Relaxed structures: Fm-3m BaO(100) on Pnma GdScO3(100)

6 cells of BaO(100) on 2 of GdScO3(100), with [001] along [001]; the film is strained by −1.2% and −4.4% in the plane and +2.3% along its normal. The learned potential PET-MAD placed the film on the substrate, for up to three pairs of terminations. DFT then relaxed up to 6 Å on each side of the interface, with the rest of the substrate held and the rest of the film rigid, and the same atoms of each slab alone.

The interface (42 Ba, 28 Gd, 126 O and 28 Sc atoms), relaxed in r2SCAN+rVV10:
224
Lattice="5.4513 0 0 0 15.8193 0 0 0 51.84" pbc="T T F"
O 3.458 0.139 6.748
O 3.458 3.818 6.747
O 3.458 8.049 6.748
O 3.458 11.728 6.747
O 0.577 1.98 7.193
O 0.577 9.889 7.193
Gd 2.818 5.934 7.427
Gd 2.818 13.844 7.427
Sc 5.276 0.117 7.6
Sc 5.275 3.841 7.599
Sc 5.276 8.027 7.6
Sc 5.275 11.75 7.599
Gd 2.663 1.981 7.741
Gd 2.663 9.89 7.741
O 4.933 5.934 7.765
O 4.933 13.844 7.765
O 1.576 4.501 8.69
O 1.577 7.364 8.69
O 1.576 12.41 8.69
O 1.577 15.274 8.69
O 4.427 0.512 9.343
O 4.426 3.44 9.342
O 4.427 8.422 9.343
O 4.426 11.35 9.342
O 2.001 1.978 10.016
Gd 0.15 5.933 10.017
O 2.001 9.888 10.016
Gd 0.15 13.843 10.017
Sc 2.69 0.018 10.368
Sc 2.69 3.937 10.369
Sc 2.69 7.928 10.368
Sc 2.69 11.846 10.369
O 3.405 5.933 10.61
O 3.405 13.843 10.61
Gd 5.339 1.978 10.759
Gd 5.339 9.888 10.759
O 1.065 4.496 11.521
O 1.067 7.369 11.522
O 1.065 12.405 11.521
O 1.067 15.279 11.522
O 3.767 0.512 12.112
O 3.767 3.443 12.112
O 3.767 8.422 12.112
O 3.767 11.352 12.112
O 0.68 1.977 12.926
Gd 2.626 5.932 12.868
O 0.68 9.887 12.926
Gd 2.626 13.842 12.868
Sc 0 0 13.226
Sc 0 3.955 13.226
Sc 0 7.91 13.226
Sc 0 11.864 13.226
O 4.771 5.932 13.525
O 4.771 13.842 13.525
Gd 2.825 1.977 13.584
Gd 2.825 9.887 13.584
O 1.685 4.467 14.339
O 1.685 7.398 14.339
O 1.685 12.376 14.339
O 1.685 15.307 14.339
O 4.41 0.512 14.982
O 4.41 3.443 14.982
O 4.41 8.422 14.982
O 4.41 11.352 14.982
Gd 0.1 5.932 15.738
Gd 0.1 13.842 15.738
O 2.046 1.977 15.796
O 2.046 9.887 15.796
Sc 2.726 0 16.096
Sc 2.726 3.955 16.096
Sc 2.726 7.91 16.096
Sc 2.726 11.864 16.096
O 3.406 5.932 16.395
O 3.406 13.842 16.395
Gd 5.352 1.977 16.454
Gd 5.352 9.887 16.454
O 1.041 4.467 17.209
O 1.041 7.398 17.209
O 1.041 12.376 17.209
O 1.041 15.307 17.209
O 3.767 0.512 17.853
O 3.767 3.443 17.853
O 3.767 8.422 17.853
O 3.767 11.352 17.853
Gd 2.626 5.932 18.608
Gd 2.626 13.842 18.608
O 0.68 1.977 18.667
O 0.68 9.887 18.667
Sc 0 0 18.966
Sc 0 3.955 18.966
Sc 0 7.91 18.966
Sc 0 11.864 18.966
Gd 2.825 1.977 19.324
O 4.771 5.932 19.265
Gd 2.825 9.887 19.324
O 4.771 13.842 19.265
O 1.685 4.467 20.079
O 1.685 7.398 20.079
O 1.685 12.376 20.079
O 1.685 15.307 20.079
O 4.381 0.496 20.692
O 4.423 3.424 20.712
O 4.423 8.44 20.713
O 4.382 11.368 20.692
Gd 0.171 5.933 21.439
Gd 0.038 13.841 21.481
O 2.066 1.993 21.584
O 2.066 9.871 21.585
Sc 2.692 11.866 21.8
Sc 2.692 15.817 21.799
Sc 2.801 3.955 21.857
Sc 2.801 7.909 21.858
O 3.331 13.842 22.094
Gd 5.333 1.915 22.221
O 3.487 5.932 22.171
Gd 5.333 9.948 22.222
O 1.115 4.494 22.94
O 1.115 7.371 22.941
O 0.971 12.349 22.934
O 0.97 15.334 22.934
O 3.785 0.505 23.493
O 3.787 11.358 23.493
O 3.9 3.447 23.597
O 3.902 8.417 23.597
Gd 2.408 13.842 24.227
O 0.588 1.975 24.447
Gd 2.866 5.931 24.436
O 0.589 9.887 24.45
Sc 0.254 4.003 24.635
Sc 0.254 7.859 24.636
Sc 5.329 11.913 24.828
Sc 5.327 15.771 24.828
Gd 2.757 1.833 24.911
Gd 2.759 10.03 24.911
O 4.536 13.841 25.034
O 4.972 5.931 25.188
O 2.027 4.183 25.648
O 2.029 7.678 25.648
O 1.696 12.197 25.664
O 1.695 15.485 25.665
O 4.172 0.851 26.445
O 4.171 11.013 26.446
Ba 3.37 13.832 27.4
Ba 0.698 5.924 27.728
Ba 0.697 0.672 28.03
Ba 0.698 11.176 28.029
Ba 3.339 3.483 28.089
Ba 3.337 8.365 28.088
O 0.494 3.255 28.346
O 0.489 8.595 28.344
O 3.429 5.924 28.417
O 0.22 13.833 28.376
O 3.271 3.203 30.788
O 3.269 8.644 30.788
O 0.624 0.659 30.882
Ba 0.568 3.336 30.905
Ba 0.567 8.511 30.903
O 0.624 11.188 30.879
Ba 0.519 13.833 30.891
Ba 3.328 5.924 31.016
Ba 3.307 0.622 31.125
Ba 3.307 11.224 31.124
O 3.209 13.833 31.121
O 0.646 5.924 31.181
Ba 0.557 0.65 33.816
O 3.283 0.65 33.816
O 0.557 3.287 33.816
Ba 3.283 3.287 33.816
Ba 0.557 5.923 33.816
O 3.283 5.923 33.816
O 0.557 8.56 33.816
Ba 3.283 8.56 33.816
Ba 0.557 11.197 33.816
O 3.283 11.197 33.816
O 0.557 13.833 33.816
Ba 3.283 13.833 33.816
O 0.557 0.65 36.637
Ba 3.283 0.65 36.637
Ba 0.557 3.287 36.637
O 3.283 3.287 36.637
O 0.557 5.923 36.637
Ba 3.283 5.923 36.637
Ba 0.557 8.56 36.637
O 3.283 8.56 36.637
O 0.557 11.197 36.637
Ba 3.283 11.197 36.637
Ba 0.557 13.833 36.637
O 3.283 13.833 36.637
Ba 0.557 0.65 39.458
O 3.283 0.65 39.458
O 0.557 3.287 39.458
Ba 3.283 3.287 39.458
Ba 0.557 5.923 39.458
O 3.283 5.923 39.458
O 0.557 8.56 39.458
Ba 3.283 8.56 39.458
Ba 0.557 11.197 39.458
O 3.283 11.197 39.458
O 0.557 13.833 39.458
Ba 3.283 13.833 39.458
Ba 3.286 0.651 42.29
Ba 0.56 3.288 42.29
Ba 3.286 5.924 42.29
Ba 0.56 8.561 42.29
Ba 3.286 11.197 42.29
Ba 0.56 13.834 42.29
O 0.548 0.652 42.36
O 3.273 3.288 42.36
O 0.548 5.925 42.36
O 3.273 8.562 42.36
O 0.548 11.198 42.36
O 3.273 13.835 42.36
O 3.28 0.642 44.919
O 0.554 3.278 44.919
O 3.28 5.915 44.919
O 0.554 8.552 44.919
O 3.28 11.188 44.919
O 0.554 13.825 44.919
Ba 0.557 0.647 45.098
Ba 3.283 3.284 45.098
Ba 0.557 5.92 45.098
Ba 3.283 8.557 45.098
Ba 0.557 11.193 45.098
Ba 3.283 13.83 45.098

The strained slab of Fm-3m BaO(100) alone (42 Ba and 42 O atoms), relaxed in r2SCAN+rVV10:
84
Lattice="5.4513 0 0 0 15.8193 0 0 0 30.24" pbc="T T F"
Ba 0.547 0.646 6.674
Ba 3.273 3.282 6.673
Ba 0.548 5.919 6.671
Ba 3.273 8.556 6.673
Ba 0.548 11.192 6.673
Ba 3.273 13.829 6.672
O 3.27 0.645 6.841
O 0.546 3.282 6.839
O 3.271 5.918 6.839
O 0.546 8.555 6.84
O 3.271 11.192 6.84
O 0.545 13.828 6.84
O 0.545 0.647 9.369
O 3.272 3.284 9.366
O 0.546 5.92 9.366
O 3.272 8.557 9.366
O 0.546 11.192 9.366
O 3.272 13.829 9.366
Ba 3.274 0.647 9.472
Ba 0.549 3.284 9.471
Ba 3.274 5.92 9.47
Ba 0.548 8.556 9.471
Ba 3.274 11.194 9.471
Ba 0.548 13.829 9.47
Ba 0.549 0.65 12.305
O 3.275 0.65 12.305
O 0.549 3.286 12.305
Ba 3.275 3.286 12.305
Ba 0.549 5.923 12.305
O 3.275 5.923 12.305
O 0.549 8.559 12.305
Ba 3.275 8.559 12.305
Ba 0.549 11.196 12.305
O 3.275 11.196 12.305
O 0.549 13.832 12.305
Ba 3.275 13.832 12.305
O 0.549 0.65 15.126
Ba 3.275 0.65 15.126
Ba 0.549 3.286 15.126
O 3.275 3.286 15.126
O 0.549 5.923 15.126
Ba 3.275 5.923 15.126
Ba 0.549 8.559 15.126
O 3.275 8.559 15.126
O 0.549 11.196 15.126
Ba 3.275 11.196 15.126
Ba 0.549 13.832 15.126
O 3.275 13.832 15.126
Ba 0.549 0.65 17.947
O 3.275 0.65 17.947
O 0.549 3.286 17.947
Ba 3.275 3.286 17.947
Ba 0.549 5.923 17.947
O 3.275 5.923 17.947
O 0.549 8.559 17.947
Ba 3.275 8.559 17.947
Ba 0.549 11.196 17.947
O 3.275 11.196 17.947
O 0.549 13.832 17.947
Ba 3.275 13.832 17.947
O 0.54 0.651 20.849
Ba 3.278 0.651 20.779
Ba 0.552 3.287 20.779
O 3.266 3.288 20.849
O 0.54 5.924 20.849
Ba 3.278 5.924 20.779
Ba 0.552 8.56 20.779
O 3.266 8.561 20.849
O 0.54 11.197 20.849
Ba 3.278 11.197 20.779
Ba 0.552 13.833 20.779
O 3.266 13.834 20.849
O 3.273 0.641 23.408
O 0.547 3.278 23.408
O 3.273 5.914 23.408
O 0.547 8.551 23.408
O 3.273 11.187 23.408
O 0.547 13.824 23.408
Ba 0.549 0.647 23.587
Ba 3.275 3.283 23.587
Ba 0.549 5.92 23.587
Ba 3.275 8.556 23.587
Ba 0.549 11.193 23.587
Ba 3.275 13.829 23.587
